Relaxed crystal structures

ScI3 (R-3), relaxed in vdW-DF-cx:
{"group": "R-3", "cell": {"a": 7.106, "c": 20.221}, "sites": [["Sc", "6c", 0, 0, 0.1664], ["I", "18f", 0.0006, 0.3432, 0.4175]]}

ScSeI (Pmmn), relaxed in vdW-DF-cx:
{"group": "Pmmn", "origin": 2, "cell": {"a": 3.925, "b": 5.34, "c": 8.592}, "sites": [["Sc", "2b", 0.25, 0.75, 0.1157], ["Se", "2a", 0.25, 0.25, 0.0987], ["I", "2a", 0.25, 0.25, 0.6405]]}

Sc2OSI2 (P21/m), relaxed in vdW-DF-cx:
{"group": "P2_1/m", "cell": {"a": 9.02, "b": 3.756, "c": 10.06, "beta": 116.48}, "sites": [["Sc", "2e", 0.9606, 0.25, 0.1116], ["Sc", "2e", 0.3794, 0.25, 0.0848], ["O", "2e", 0.1235, 0.25, 0.0187], ["S", "2e", 0.6766, 0.25, 0.0987], ["I", "2e", 0.0829, 0.75, 0.3531], ["I", "2e", 0.5002, 0.75, 0.324]]}

YScSe2I2 (P21/m), relaxed in vdW-DF-cx:
{"group": "P2_1/m", "cell": {"a": 10.965, "b": 4.049, "c": 8.715, "beta": 90.26}, "sites": [["Sc", "2e", 0.8771, 0.25, 0.1139], ["Y", "2e", 0.3746, 0.25, 0.1256], ["Se", "2e", 0.1199, 0.25, 0.0933], ["Se", "2e", 0.6312, 0.25, 0.1017], ["I", "2e", 0.882, 0.75, 0.3508], ["I", "2e", 0.3671, 0.75, 0.3795]]}

YScS2I2 (Pmm2), relaxed in vdW-DF-cx:
{"group": "Pmm2", "cell": {"a": 3.996, "b": 5.2, "c": 8.999}, "sites": [["Sc", "1a", 0, 0, 0.1065], ["Y", "1d", 0.5, 0.5, 0.872], ["S", "1b", 0, 0.5, 0.076], ["S", "1c", 0.5, 0, 0.9248], ["I", "1c", 0.5, 0, 0.3376], ["I", "1b", 0, 0.5, 0.6226]]}

CsScI3 (P63/mmc), relaxed in vdW-DF-cx:
{"group": "P6_3/mmc", "cell": {"a": 8.263, "c": 6.52}, "sites": [["Cs", "2c", "1/3", "2/3", 0.25], ["Sc", "2a", 0, 0, 0], ["I", "6h", 0.8295, 0.659, 0.25]]}

ScI2F (Immm), relaxed in vdW-DF-cx:
{"group": "Immm", "cell": {"a": 4.032, "b": 4.054, "c": 14.244}, "sites": [["Sc", "2a", 0, 0, 0], ["F", "2d", 0.5, 0, 0.5], ["I", "4j", 0.5, 0, 0.1437]]}

ScI2Cl (Immm), relaxed in r2SCAN+rVV10:
{"group": "Immm", "cell": {"a": 4.068, "b": 4.952, "c": 13.575}, "sites": [["Sc", "2a", 0, 0, 0], ["Cl", "2d", 0.5, 0, 0.5], ["I", "4j", 0.5, 0, 0.1504]]}

ScHI2 (Immm), relaxed in r2SCAN+rVV10:
{"group": "Immm", "cell": {"a": 4.039, "b": 3.984, "c": 14.382}, "sites": [["Sc", "2a", 0, 0, 0], ["H", "2d", 0.5, 0, 0.5], ["I", "4j", 0.5, 0, 0.1409]]}

Sc2SeSI2 (Pmm2), relaxed in vdW-DF-cx:
{"group": "Pmm2", "cell": {"a": 3.892, "b": 5.213, "c": 8.688}, "sites": [["Sc", "1a", 0, 0, 0.1147], ["Sc", "1d", 0.5, 0.5, 0.8904], ["S", "1b", 0, 0.5, 0.0841], ["Se", "1c", 0.5, 0, 0.9021], ["I", "1c", 0.5, 0, 0.3554], ["I", "1b", 0, 0.5, 0.6456]]}
